Relaxed structures: Fm-3m BaTe(100) on Cmc21 Bi2SiO5(100)

5 cells of BaTe(100) on 4 of Bi2SiO5(100), with [031] along [001]; the film is strained by −1.5% and −4.3% in the plane and +0.8% along its normal. The learned potential PET-MAD placed the film on the substrate, for up to three pairs of terminations. DFT then relaxed up to 6 Å on each side of the interface, with the rest of the substrate held and the rest of the film rigid, and the same atoms of each slab alone.

The interface (30 Ba, 48 Bi, 120 O, 24 Si and 30 Te atoms), relaxed in r2SCAN+rVV10:
252
Lattice="10.6202 0 0 0 10.934 0 0 0 56" pbc="T T F"
O 4.332 0.545 6.768
O 9.643 0.545 6.768
O 1.677 4.925 6.769
O 6.987 4.925 6.769
O 4.332 6.012 6.768
O 9.643 6.012 6.768
O 1.677 10.392 6.769
O 6.987 10.392 6.769
Bi 2.576 0.997 7.757
Bi 7.886 0.997 7.757
Bi 5.229 4.471 7.755
Bi 10.539 4.471 7.755
Bi 2.576 6.464 7.757
Bi 7.886 6.464 7.757
Bi 5.229 9.938 7.755
Bi 10.539 9.938 7.755
O 0.497 0.622 9.193
O 5.807 0.622 9.193
O 3.154 4.851 9.195
O 8.464 4.851 9.195
O 0.497 6.089 9.193
O 5.807 6.089 9.193
O 3.154 10.318 9.195
O 8.464 10.318 9.195
O 4.14 2.574 10.099
O 9.45 2.574 10.099
O 1.484 2.9 10.099
O 6.794 2.9 10.099
O 4.14 8.041 10.099
O 9.45 8.041 10.099
O 1.484 8.367 10.099
O 6.794 8.367 10.099
Si 0.269 1.761 10.311
Si 5.579 1.761 10.311
Si 2.924 3.71 10.311
Si 8.234 3.71 10.311
Si 0.269 7.228 10.311
Si 5.579 7.228 10.311
Si 2.924 9.177 10.311
Si 8.234 9.177 10.311
O 0.34 1.185 11.817
O 5.65 1.185 11.817
O 2.995 4.289 11.814
O 8.305 4.289 11.814
O 0.34 6.652 11.817
O 5.65 6.652 11.817
O 2.995 9.756 11.814
O 8.305 9.756 11.814
Bi 2.676 1.211 12.829
Bi 7.987 1.211 12.829
Bi 0.021 4.256 12.829
Bi 5.331 4.256 12.829
Bi 2.676 6.678 12.829
Bi 7.987 6.678 12.829
Bi 0.021 9.723 12.829
Bi 5.331 9.723 12.829
O 4.106 0.052 14.112
O 9.416 0.052 14.112
O 1.451 2.681 14.124
O 6.761 2.681 14.124
O 4.106 2.786 14.124
O 9.416 2.786 14.124
O 1.451 5.415 14.112
O 6.761 5.415 14.112
O 4.106 5.519 14.112
O 9.416 5.519 14.112
O 1.451 8.148 14.124
O 6.761 8.148 14.124
O 4.106 8.253 14.124
O 9.416 8.253 14.124
O 1.451 10.882 14.112
O 6.761 10.882 14.112
Bi 0.021 1.523 15.407
Bi 5.331 1.523 15.407
Bi 2.676 3.944 15.407
Bi 7.987 3.944 15.407
Bi 0.021 6.99 15.407
Bi 5.331 6.99 15.407
Bi 2.676 9.411 15.407
Bi 7.987 9.411 15.407
O 3.047 1.783 16.513
O 8.357 1.783 16.513
O 0.392 3.684 16.513
O 5.702 3.684 16.513
O 3.047 7.25 16.513
O 8.357 7.25 16.513
O 0.392 9.151 16.513
O 5.702 9.151 16.513
O 1.522 0.13 17.902
O 6.832 0.13 17.902
Si 2.939 0.979 17.902
Si 8.249 0.979 17.902
Si 0.284 4.488 17.902
Si 5.594 4.488 17.902
O 4.177 5.337 17.902
O 9.487 5.337 17.902
O 1.522 5.597 17.902
O 6.832 5.597 17.902
Si 2.939 6.446 17.902
Si 8.249 6.446 17.902
Si 0.284 9.955 17.902
Si 5.594 9.955 17.902
O 4.177 10.804 17.902
O 9.487 10.804 17.902
O 3.047 1.783 19.291
O 8.357 1.783 19.291
O 0.392 3.684 19.291
O 5.702 3.684 19.291
O 3.047 7.25 19.291
O 8.357 7.25 19.291
O 0.392 9.151 19.291
O 5.702 9.151 19.291
Bi 0.021 1.523 20.397
Bi 5.331 1.523 20.397
Bi 2.676 3.944 20.397
Bi 7.987 3.944 20.397
Bi 0.021 6.99 20.397
Bi 5.331 6.99 20.397
Bi 2.676 9.411 20.397
Bi 7.987 9.411 20.397
O 4.106 0.052 21.691
O 9.416 0.052 21.691
O 1.451 2.681 21.68
O 6.761 2.681 21.68
O 4.106 2.786 21.68
O 9.416 2.786 21.68
O 1.451 5.415 21.691
O 6.761 5.415 21.691
O 4.106 5.519 21.691
O 9.416 5.519 21.691
O 1.451 8.148 21.68
O 6.761 8.148 21.68
O 4.106 8.253 21.68
O 9.416 8.253 21.68
O 1.451 10.882 21.691
O 6.761 10.882 21.691
Bi 2.676 1.211 22.974
Bi 7.987 1.211 22.974
Bi 0.021 4.256 22.974
Bi 5.331 4.256 22.974
Bi 2.676 6.678 22.974
Bi 7.987 6.678 22.974
Bi 0.021 9.723 22.974
Bi 5.331 9.723 22.974
O 0.343 1.06 23.84
O 2.913 4.459 23.856
O 5.699 1.155 24.006
O 8.201 4.298 24.024
O 5.683 6.555 24.015
O 8.279 9.824 24.039
O 0.177 6.494 24.147
O 3.148 9.869 24.223
Si 0.283 1.682 25.319
Si 2.87 3.805 25.318
O 1.538 2.807 25.375
O 4.224 2.864 25.439
Si 5.538 1.817 25.465
O 9.482 2.502 25.493
Si 8.237 3.634 25.492
Si 5.685 7.104 25.542
Si 0.214 7.276 25.55
O 1.624 8.153 25.565
Si 3.029 9.028 25.589
Si 8.207 9.242 25.553
O 6.929 8.189 25.712
O 6.847 2.781 25.799
O 4.262 7.941 25.764
O 9.596 8.34 25.759
O 0.473 0.641 26.511
O 2.831 4.846 26.538
O 5.174 0.8 26.647
O 5.859 5.917 26.631
O 8.621 4.618 26.705
O 8.051 10.395 26.677
O 0.267 6.383 26.918
O 2.979 9.863 26.99
Bi 2.818 0.995 27.548
Bi 0.216 4.325 27.586
Bi 5.035 4.381 27.953
Bi 8.984 0.853 28.104
Bi 2.607 6.615 28.13
Bi 0.667 9.403 28.368
Bi 5.771 10.481 28.479
Bi 8.026 5.944 28.609
O 1.448 0.258 29.021
O 7.082 1.078 28.961
O 6.801 4.336 29.036
O 1.697 5.005 29.003
O 4.448 6.112 29.004
O 9.388 9.954 29.094
O 4.147 0.666 29.151
O 9.65 4.808 29.212
Te 1.614 8.118 30.913
Ba 6.902 2.653 31.145
Ba 2.699 0.529 31.364
Ba 0.544 4.809 31.39
Ba 4.788 6.85 31.534
Te 10.073 1.652 31.564
Ba 9.046 9.392 31.634
Te 3.753 3.679 31.654
Te 8.017 6.155 31.712
Te 5.817 10.106 31.652
Te 2.637 0.439 35.044
Ba 10.091 1.626 35.05
Te 6.91 2.67 35.043
Te 0.546 4.909 35.047
Ba 3.724 3.724 35.074
Ba 7.958 5.936 35.136
Te 4.756 7.039 35.071
Te 9.052 9.244 35.117
Ba 5.841 10.341 35.102
Ba 1.598 8.142 35.171
Ba 2.658 0.486 38.615
Te 10.092 1.58 38.615
Ba 6.906 2.673 38.615
Te 3.72 3.767 38.615
Ba 0.534 4.86 38.615
Te 7.968 5.954 38.615
Ba 4.782 7.047 38.615
Te 1.596 8.14 38.615
Ba 9.03 9.234 38.615
Te 5.844 10.327 38.615
Te 2.658 0.486 42.153
Ba 10.092 1.58 42.153
Te 6.906 2.673 42.153
Ba 3.72 3.767 42.153
Te 0.534 4.86 42.153
Ba 7.968 5.954 42.153
Te 4.782 7.047 42.153
Ba 1.596 8.14 42.153
Te 9.03 9.234 42.153
Ba 5.844 10.327 42.153
Ba 2.661 0.488 45.695
Te 10.097 1.581 45.673
Ba 6.909 2.675 45.695
Te 3.725 3.768 45.673
Ba 0.537 4.862 45.695
Te 7.973 5.955 45.673
Ba 4.785 7.049 45.695
Te 1.601 8.142 45.673
Ba 9.033 9.235 45.695
Te 5.849 10.328 45.673
Ba 10.098 1.578 49.118
Ba 3.725 3.765 49.118
Ba 7.974 5.952 49.118
Ba 1.601 8.139 49.118
Ba 5.85 10.325 49.118
Te 2.665 0.485 49.208
Te 6.913 2.672 49.208
Te 0.541 4.859 49.208
Te 4.789 7.045 49.208
Te 9.037 9.232 49.208

The strained slab of Fm-3m BaTe(100) alone (30 Ba and 30 Te atoms), relaxed in r2SCAN+rVV10:
60
Lattice="10.6202 0 0 0 10.934 0 0 0 30.72" pbc="T T F"
Te 10.099 1.587 6.539
Te 3.727 3.775 6.54
Te 7.975 5.962 6.537
Te 1.603 8.148 6.533
Te 5.851 10.334 6.536
Ba 2.663 0.493 6.624
Ba 6.912 2.681 6.628
Ba 0.539 4.868 6.626
Ba 4.788 7.054 6.629
Ba 9.035 9.241 6.633
Ba 10.094 1.59 10.049
Ba 3.721 3.774 10.05
Ba 7.969 5.961 10.049
Ba 1.597 8.149 10.048
Ba 5.845 10.336 10.048
Te 2.66 0.494 10.072
Te 6.908 2.681 10.073
Te 0.536 4.869 10.074
Te 4.784 7.055 10.075
Te 9.032 9.242 10.077
Ba 2.657 0.495 13.594
Te 10.091 1.589 13.594
Ba 6.905 2.682 13.594
Te 3.719 3.776 13.594
Ba 0.533 4.869 13.594
Te 7.967 5.963 13.594
Ba 4.781 7.056 13.594
Te 1.595 8.149 13.594
Ba 9.029 9.243 13.594
Te 5.843 10.336 13.594
Te 2.657 0.495 17.132
Ba 10.091 1.589 17.132
Te 6.905 2.682 17.132
Ba 3.719 3.776 17.132
Te 0.533 4.869 17.132
Ba 7.967 5.963 17.132
Te 4.781 7.056 17.132
Ba 1.595 8.149 17.132
Te 9.029 9.243 17.132
Ba 5.843 10.336 17.132
Ba 2.661 0.497 20.674
Te 10.096 1.59 20.652
Ba 6.909 2.684 20.674
Te 3.724 3.777 20.652
Ba 0.537 4.871 20.674
Te 7.972 5.964 20.652
Ba 4.785 7.058 20.674
Te 1.6 8.15 20.652
Ba 9.033 9.244 20.674
Te 5.848 10.337 20.652
Ba 10.097 1.587 24.097
Ba 3.725 3.774 24.097
Ba 7.973 5.961 24.097
Ba 1.601 8.148 24.097
Ba 5.849 10.334 24.097
Te 2.665 0.494 24.187
Te 6.913 2.681 24.187
Te 0.541 4.868 24.187
Te 4.789 7.054 24.187
Te 9.037 9.241 24.187
